Relaxed crystal structures

SrNdFeO4 (Cmcm), relaxed in r2SCAN+U:
{"group": "Cmcm", "cell": {"a": 5.455, "b": 12.543, "c": 5.458}, "sites": [["Fe", "4c", 0, 0.2451, 0.25], ["Nd", "4c", 0, 0.612, 0.25], ["Sr", "4c", 0, 0.8947, 0.25], ["O", "8d", 0.25, 0.25, 0], ["O", "4c", 0, 0.4276, 0.25], ["O", "4c", 0, 0.0858, 0.25]]}

Sr2NdFeO5 (Ima2), relaxed in r2SCAN+U:
{"group": "Ima2", "cell": {"a": 11.347, "b": 6.819, "c": 6.782}, "sites": [["Sr", "4a", 0, 0, 0], ["Fe", "4a", 0, 0, 0.5074], ["Nd", "4b", 0.25, 0.1722, 0.6879], ["Sr", "4b", 0.25, 0.825, 0.3385], ["O", "4b", 0.25, 0.0187, 1.0152], ["O", "8c", 0.1045, 0.1599, 0.3667], ["O", "8c", 0.1103, 0.8715, 0.6624]]}

Ba2NdFeO5 (Ima2), relaxed in r2SCAN+U:
{"group": "Ima2", "cell": {"a": 11.526, "b": 7.131, "c": 7.047}, "sites": [["Ba", "4a", 0, 0, 0], ["Fe", "4a", 0, 0, 0.504], ["Nd", "4b", 0.25, 0.1761, 0.6976], ["Ba", "4b", 0.25, 0.8302, 0.3331], ["O", "4b", 0.25, 0.0368, 0.0139], ["O", "8c", 0.0994, 0.1592, 0.3624], ["O", "8c", 0.1133, 0.8924, 0.6577]]}

BaNd2FeO5 (I4/mcm), relaxed in r2SCAN+U:
{"group": "I4/mcm", "cell": {"a": 6.761, "c": 11.773}, "sites": [["Ba", "4a", 0, 0, 0.25], ["Fe", "4b", 0, 0.5, 0.25], ["Nd", "8h", 0.1732, 0.6732, 0], ["O", "4c", 0, 0, 0], ["O", "16l", 0.1436, 0.6436, 0.6292]]}

RaNd2FeO5 (I4/mcm), relaxed in r2SCAN+U:
{"group": "I4/mcm", "cell": {"a": 6.806, "c": 11.862}, "sites": [["Ra", "4a", 0, 0, 0.25], ["Fe", "4b", 0, 0.5, 0.25], ["Nd", "8h", 0.1737, 0.6737, 0], ["O", "4c", 0, 0, 0], ["O", "16l", 0.1414, 0.6414, 0.6277]]}

RaNd2FeO5 (I4/mcm), relaxed in r2SCAN:
{"group": "I4/mcm", "cell": {"a": 6.815, "c": 11.74}, "sites": [["Ra", "4a", 0, 0, 0.25], ["Fe", "4b", 0, 0.5, 0.25], ["Nd", "8h", 0.1721, 0.6721, 0], ["O", "4c", 0, 0, 0], ["O", "16l", 0.1387, 0.6387, 0.6279]]}

Ba2NdFeO5 (P21/m), relaxed in r2SCAN+U:
{"group": "P2_1/m", "cell": {"a": 7.36, "b": 6.282, "c": 7.745, "beta": 119.91}, "sites": [["Ba", "2e", 0.1659, 0.75, 0.3576], ["Ba", "2e", 0.2841, 0.75, 0.9084], ["Nd", "2e", 0.2515, 0.25, 0.1718], ["Fe", "2e", 0.6859, 0.75, 0.3448], ["O", "2a", 0, 0, 0], ["O", "4f", 0.5206, -0.0054, 0.2923], ["O", "2e", 0.9083, 0.75, 0.6078], ["O", "2e", 0.7521, 0.75, 0.1403]]}

Ba2NdFeO5 (P21/c), relaxed in r2SCAN+U:
{"group": "P2_1/c", "cell": {"a": 7.774, "b": 6.201, "c": 14.831, "beta": 119}, "sites": [["Ba", "4e", 0.1026, 0.2597, 0.1207], ["Ba", "4e", 0.3545, 0.7405, 0.821], ["Nd", "4e", 0.1678, 0.2432, 0.3803], ["Fe", "4e", 0.3374, 0.7256, 0.5779], ["O", "4e", 0.029, 0.5345, 0.2708], ["O", "4e", 0.1347, 0.7199, 0.1118], ["O", "4e", 0.2695, 0.5975, 0.9631], ["O", "4e", 0.3104, 0.0689, 0.0393], ["O", "4e", 0.4047, 0.2244, 0.3139]]}

Ra2NdFeO5 (P21/c), relaxed in r2SCAN+U:
{"group": "P2_1/c", "cell": {"a": 8.005, "b": 6.298, "c": 15.093, "beta": 120.15}, "sites": [["Ra", "4e", 0.1118, 0.2605, 0.117], ["Ra", "4e", 0.3693, 0.7356, 0.8448], ["Nd", "4e", 0.1463, 0.253, 0.3728], ["Fe", "4e", 0.3404, 0.7365, 0.5841], ["O", "4e", 0.0307, 0.5555, 0.2761], ["O", "4e", 0.1585, 0.7329, 0.1291], ["O", "4e", 0.2627, 0.5548, 0.98], ["O", "4e", 0.2927, 0.0367, 0.0246], ["O", "4e", 0.3938, 0.2334, 0.3208]]}

BaNd2Fe2O7 (P42/mnm), relaxed in r2SCAN+U:
{"group": "P4_2/mnm", "cell": {"a": 5.584, "c": 20.369}, "sites": [["Ba", "4f", 0.2558, 0.2558, 0], ["Nd", "8j", 0.2667, 0.2667, 0.1824], ["Fe", "8j", 0.2539, 0.2539, 0.4023], ["O", "4g", 0.7686, 0.2314, 0], ["O", "8j", 0.2066, 0.2066, 0.2933], ["O", "8h", 0, 0.5, 0.1083], ["O", "4e", 0, 0, 0.1178], ["O", "4e", 0, 0, 0.4024]]}

Ra2NdFeO5 (Ima2), relaxed in r2SCAN+U:
{"group": "Ima2", "cell": {"a": 11.637, "b": 7.292, "c": 7.214}, "sites": [["Ra", "4a", 0, 0, 0], ["Fe", "4a", 0, 0, 0.503], ["Nd", "4b", 0.25, 0.1772, 0.7068], ["Ra", "4b", 0.25, 0.8332, 0.3292], ["O", "4b", 0.25, 0.0481, 0.014], ["O", "8c", 0.0947, 0.1581, 0.3581], ["O", "8c", 0.1157, 0.9044, 0.6547]]}

Ra2NdFeO5 (P21/c), relaxed in r2SCAN+U:
{"group": "P2_1/c", "cell": {"a": 7.759, "b": 6.314, "c": 16.007, "beta": 122.84}, "sites": [["Ra", "4e", 0.267, 0.2555, 0.4385], ["Ra", "4e", 0.8081, 0.7408, 0.3374], ["Nd", "4e", 0.7533, 0.2478, 0.2002], ["Fe", "4e", 0.3286, 0.7406, 0.0848], ["O", "4e", 0.9562, 0.5421, 0.2354], ["O", "4e", 0.5348, 0.9493, 0.1524], ["O", "4e", 0.4577, 0.4724, 0.1204], ["O", "4e", 0.2373, 0.7774, 0.9492], ["O", "4e", 0.1403, 0.7673, 0.1238]]}
